Relaxed structures: R-3m PtCoO2(01-12) on P-3m1 MgO2H2(0001)

2 cells of PtCoO2(01-12) on 4 of MgO2H2(0001), with [2-1-10] along [1-100]; the film is strained by +1.3% and −4.0% in the plane and +1.1% along its normal. The learned potential PET-MAD placed the film on the substrate, for up to three pairs of terminations. DFT then relaxed up to 6 Å on each side of the interface, with the rest of the substrate held and the rest of the film rigid, and the same atoms of each slab alone.

The interface (10 Co, 32 H, 16 Mg, 52 O and 10 Pt atoms), relaxed in r2SCAN+rVV10:
120
Lattice="0 5.4035 0 -6.2395 0 0 0 0 43.2" pbc="T T F"
H -4.668 0.891 6.67
H -1.549 0.891 6.67
H -6.228 3.593 6.67
H -3.109 3.593 6.67
O -4.675 0.896 7.624
O -1.555 0.896 7.624
O -6.234 3.598 7.624
O -3.115 3.598 7.624
Mg -4.675 2.698 8.648
Mg -1.555 2.698 8.648
Mg -6.235 5.399 8.648
Mg -3.115 5.399 8.648
O -6.233 1.796 9.694
O -3.113 1.796 9.694
O -4.673 4.498 9.694
O -1.553 4.498 9.694
H -6.237 1.798 10.653
H -3.118 1.798 10.653
H -4.678 4.5 10.653
H -1.558 4.5 10.653
H -4.68 0.901 11.274
H -1.56 0.901 11.274
H -3.12 3.602 11.274
H 0 3.602 11.274
O -4.68 0.901 12.239
O -1.56 0.901 12.239
O -3.12 3.602 12.239
O 0 3.602 12.239
Mg -3.12 0 13.277
Mg 0 0 13.277
Mg -4.68 2.702 13.277
Mg -1.56 2.702 13.277
O -3.12 1.801 14.315
O 0 1.801 14.315
O -4.68 4.503 14.315
O -1.56 4.503 14.315
H -3.12 1.801 15.279
H 0 1.801 15.279
H -4.68 4.503 15.279
H -1.56 4.503 15.279
H -4.68 0.901 15.848
H -1.56 0.901 15.848
H -3.12 3.602 15.848
H 0 3.602 15.848
O -4.68 0.901 16.813
O -1.56 0.901 16.813
O -3.12 3.602 16.813
O 0 3.602 16.813
Mg -3.12 0 17.85
Mg 0 0 17.85
Mg -4.68 2.702 17.85
Mg -1.56 2.702 17.85
O -3.12 1.801 18.888
O 0 1.801 18.888
O -4.68 4.503 18.888
O -1.56 4.503 18.888
H -6.195 1.707 19.844
H -3.182 1.898 19.842
H -4.732 4.409 19.844
H -1.504 4.599 19.843
H -0.112 3.484 20.447
H -4.559 0.776 20.456
H -1.703 0.982 20.521
H -2.997 3.671 20.536
O -4.657 0.855 21.409
O -0.017 3.565 21.4
O -1.601 0.88 21.472
O -3.091 3.571 21.488
Mg -4.684 2.655 22.419
Mg 0 5.364 22.396
Mg -1.549 2.674 22.563
Mg -3.129 5.366 22.566
O -6.204 1.725 23.443
O -4.724 4.434 23.471
O -3.119 1.754 23.606
O -1.577 4.461 23.592
H -0.006 1.808 24.397
H -4.789 4.373 24.431
H -1.132 4.803 24.375
H -3.513 1.86 24.478
O -0.645 2.673 26.062
O -0.641 5.386 26.059
Co -1.77 4.026 26.546
Co -1.767 1.328 26.562
Pt -4.995 2.678 26.614
Pt -4.992 5.383 26.617
O -3.024 2.677 27.049
O -3.023 5.378 27.048
O -1.369 1.323 28.381
O -1.37 4.025 28.371
Pt -5.683 1.324 28.936
Co -2.562 2.675 28.89
Pt -5.684 4.026 28.933
Co -2.562 5.375 28.889
O -3.752 1.323 29.452
O -3.753 4.025 29.452
O -2.07 2.673 30.741
O -2.07 5.374 30.741
Co -3.258 1.322 31.283
Pt -0.139 2.674 31.283
Co -3.258 4.024 31.283
Pt -0.139 5.376 31.283
O -4.44 2.673 31.826
O -4.44 5.374 31.826
O -2.757 1.321 33.1
O -2.757 4.023 33.1
Pt -0.819 1.321 33.608
Pt -0.819 4.022 33.608
Co -3.933 2.671 33.66
Co -3.933 5.373 33.66
O -5.117 1.32 34.178
O -5.117 4.022 34.178
O -3.455 2.671 35.514
O -3.455 5.373 35.514
Pt -1.483 2.673 35.947
Pt -1.483 5.375 35.947
Co -4.729 1.319 35.987
Co -4.729 4.021 35.987
O -5.839 2.669 36.513
O -5.839 5.371 36.513

The strained slab of R-3m PtCoO2(01-12) alone (10 Co, 20 O and 10 Pt atoms), relaxed in r2SCAN+rVV10:
40
Lattice="0 5.4035 0 -6.2395 0 0 0 0 24" pbc="T T F"
O -0.646 2.643 6.757
O -0.646 5.345 6.757
Co -1.748 1.292 7.285
Pt -4.996 2.643 7.314
Co -1.748 3.994 7.285
Pt -4.996 5.345 7.314
O -3.018 2.643 7.769
O -3.018 5.345 7.769
O -1.359 1.292 9.103
O -1.359 3.994 9.103
Pt -5.673 1.292 9.647
Co -2.554 2.643 9.61
Pt -5.673 3.994 9.647
Co -2.554 5.345 9.61
O -3.744 1.292 10.167
O -3.744 3.994 10.167
O -2.061 2.643 11.459
O -2.061 5.345 11.459
Co -3.25 1.292 12
Pt -0.131 2.644 11.999
Co -3.25 3.994 12
Pt -0.131 5.346 11.999
O -4.432 2.643 12.543
O -4.432 5.344 12.543
O -2.748 1.291 13.817
O -2.748 3.993 13.817
Pt -0.81 1.291 14.325
Pt -0.81 3.992 14.325
Co -3.925 2.641 14.377
Co -3.925 5.343 14.377
O -5.109 1.29 14.895
O -5.109 3.992 14.895
O -3.446 2.641 16.231
O -3.446 5.343 16.231
Co -4.72 1.289 16.704
Pt -1.475 2.643 16.664
Co -4.72 3.99 16.704
Pt -1.475 5.345 16.664
O -5.83 2.639 17.23
O -5.83 5.341 17.23
